Relaxed structures from a DFT study of Y on Zr's site next to a vacancy of O in HfZrO4 (Pc); polar orthorhombic phase, Hf and Zr in alternate (001) planes, on the O site with 2 Zr at 2.04 to 2.16 Å and 1 Hf at 2.13 Å

They can include metastable forms, forms that only their symmetry keeps from distorting, and reference structures, such as a clean host or a free molecule. Many lattices were held, and may come from another functional. Learned potentials proposed many of the starting structures, and made any amorphous part.

A supercell with the defect (24 Hf, 95 O, 1 Y and 23 Zr atoms, charge +1), relaxed in r2SCAN:
143
Lattice="-5.2731 -10.1022 5.0861 -5.25 5.0511 -10.1482 5.2808 -5.0511 -10.1641" pbc="T T T"
Y -0.11 -1.143 -17.666
O -1.369 -4.854 -16.495
O -1.392 0.212 -16.432
O -0.768 -2.239 -15.813
Hf -2.439 -6.226 -15.233
Hf 0.196 -3.893 -15.21
Hf -2.441 -1.184 -15.196
O -3.811 -5.246 -13.965
O -1.182 -4.862 -13.961
O -3.817 -0.183 -13.948
O -1.175 0.201 -13.924
O -4.558 -7.938 -13.417
O -1.909 -7.223 -13.438
O -4.545 -2.893 -13.444
O 0.735 -2.875 -13.442
O -1.94 -2.147 -13.356
Zr -2.769 -8.904 -12.684
Zr -5.395 -6.233 -12.678
Zr -0.133 -6.237 -12.683
Zr -2.766 -3.868 -12.679
Zr 2.518 -3.873 -12.678
Zr -0.133 -1.19 -12.677
Zr -2.751 1.19 -12.68
O -1.376 -9.921 -11.41
O -4.029 -5.207 -11.405
O 1.248 -5.246 -11.409
O -1.381 -4.856 -11.407
O 3.88 -4.9 -11.419
O -4.024 -0.25 -11.419
O -1.406 0.197 -11.366
O -3.955 -10.181 -11.325
O -3.351 -7.837 -10.882
O -0.71 -7.245 -10.876
O 1.912 -2.851 -10.883
O -3.332 -2.842 -10.855
O -5.988 -2.195 -10.893
O -3.404 2.197 -10.85
O -5.972 -7.225 -10.848
O -0.724 -2.184 -10.83
Hf -5.141 1.068 -10.326
Hf -2.462 -11.245 -10.167
Hf 0.198 -8.924 -10.162
Hf -5.071 -3.858 -10.154
Hf 0.198 -3.892 -10.162
Hf -5.068 -8.891 -10.112
Hf -2.441 -6.203 -10.143
Hf 2.838 -6.237 -10.145
Hf -2.43 -1.169 -10.12
O -1.19 -9.925 -8.9
O 1.433 -5.276 -8.883
O -3.824 -5.205 -8.878
O -6.446 -4.84 -8.876
O -1.19 -4.839 -8.879
O 4.003 -4.805 -8.913
O -6.406 0.187 -8.91
O -3.834 0.17 -8.865
O -3.818 -10.289 -8.845
O -1.13 0.157 -8.85
O -1.922 -12.304 -8.408
O 0.72 -7.93 -8.361
O 3.443 -7.338 -8.427
O 0.713 -2.905 -8.358
O -4.52 -2.785 -8.391
O -4.545 -7.912 -8.327
O -7.195 -7.213 -8.331
O -1.92 -7.216 -8.348
O -7.182 -2.154 -8.339
O -1.953 -2.116 -8.301
Zr -0.153 -11.291 -7.616
Zr -2.771 -8.911 -7.595
Zr 2.481 -8.916 -7.622
Zr -5.41 -6.22 -7.609
Zr -0.14 -6.234 -7.612
Zr -8.037 -3.851 -7.597
Zr -2.765 -3.86 -7.605
Zr 2.503 -3.881 -7.62
Zr -5.401 -1.161 -7.584
Zr -0.087 -1.23 -7.594
Zr -2.579 1.133 -7.501
O -4.039 -10.291 -6.307
O 1.231 -10.304 -6.341
O -1.402 -9.927 -6.334
O -9.296 -5.229 -6.324
O -4.037 -5.231 -6.335
O 1.236 -5.24 -6.328
O -1.4 -4.868 -6.339
O -6.66 -4.848 -6.328
O -3.975 -0.19 -6.321
O -1.347 0.132 -6.272
O -3.509 2.312 -6.026
O -0.739 -12.324 -5.819
O -3.36 -7.907 -5.785
O 1.894 -7.898 -5.824
O -6 -7.25 -5.795
O -0.729 -7.257 -5.797
O -3.356 -2.873 -5.779
O -8.622 -2.849 -5.784
O 1.903 -2.835 -5.798
O -5.978 -2.188 -5.804
O -0.72 -2.227 -5.785
Hf 0.17 -13.993 -5.063
Hf -2.449 -11.281 -5.063
Hf -5.084 -8.927 -5.068
Hf 0.183 -8.943 -5.093
Hf -7.73 -6.219 -5.099
Hf -2.455 -6.223 -5.089
Hf -5.099 -3.886 -5.075
Hf 0.195 -3.893 -5.071
Hf -2.443 -1.225 -5.037
O -3.812 -10.29 -3.794
O -1.189 -9.915 -3.813
O -3.849 -5.25 -3.819
O -9.078 -5.234 -3.816
O -6.467 -4.887 -3.806
O -1.209 -4.877 -3.826
O -3.814 -0.181 -3.799
O -1.182 0.172 -3.794
O -4.599 -7.936 -3.256
O -7.32 -7.247 -3.302
O -1.949 -7.229 -3.282
O -4.571 -2.879 -3.279
O -1.941 -12.253 -3.245
O 0.694 -2.906 -3.243
O -1.927 -2.188 -3.249
Zr -0.163 -6.277 -2.587
Zr -2.817 -3.876 -2.557
Zr -2.781 -8.926 -2.534
Zr -5.434 -6.237 -2.537
Zr -0.131 -1.187 -2.529
O -1.409 -9.9 -1.254
O -4.056 -5.263 -1.259
O -1.419 -4.883 -1.293
O -4.031 -10.286 -1.236
O -6.093 -7.335 -0.791
O -3.38 -7.897 -0.712
O -3.356 -2.868 -0.737
O -0.698 -2.208 -0.692
Hf -2.451 -11.27 0.001
Hf -5.075 -8.933 0.029
Hf -2.465 -6.244 0.004
O -3.828 -10.288 1.281
O -3.828 -5.237 1.262
O -4.564 -7.916 1.797
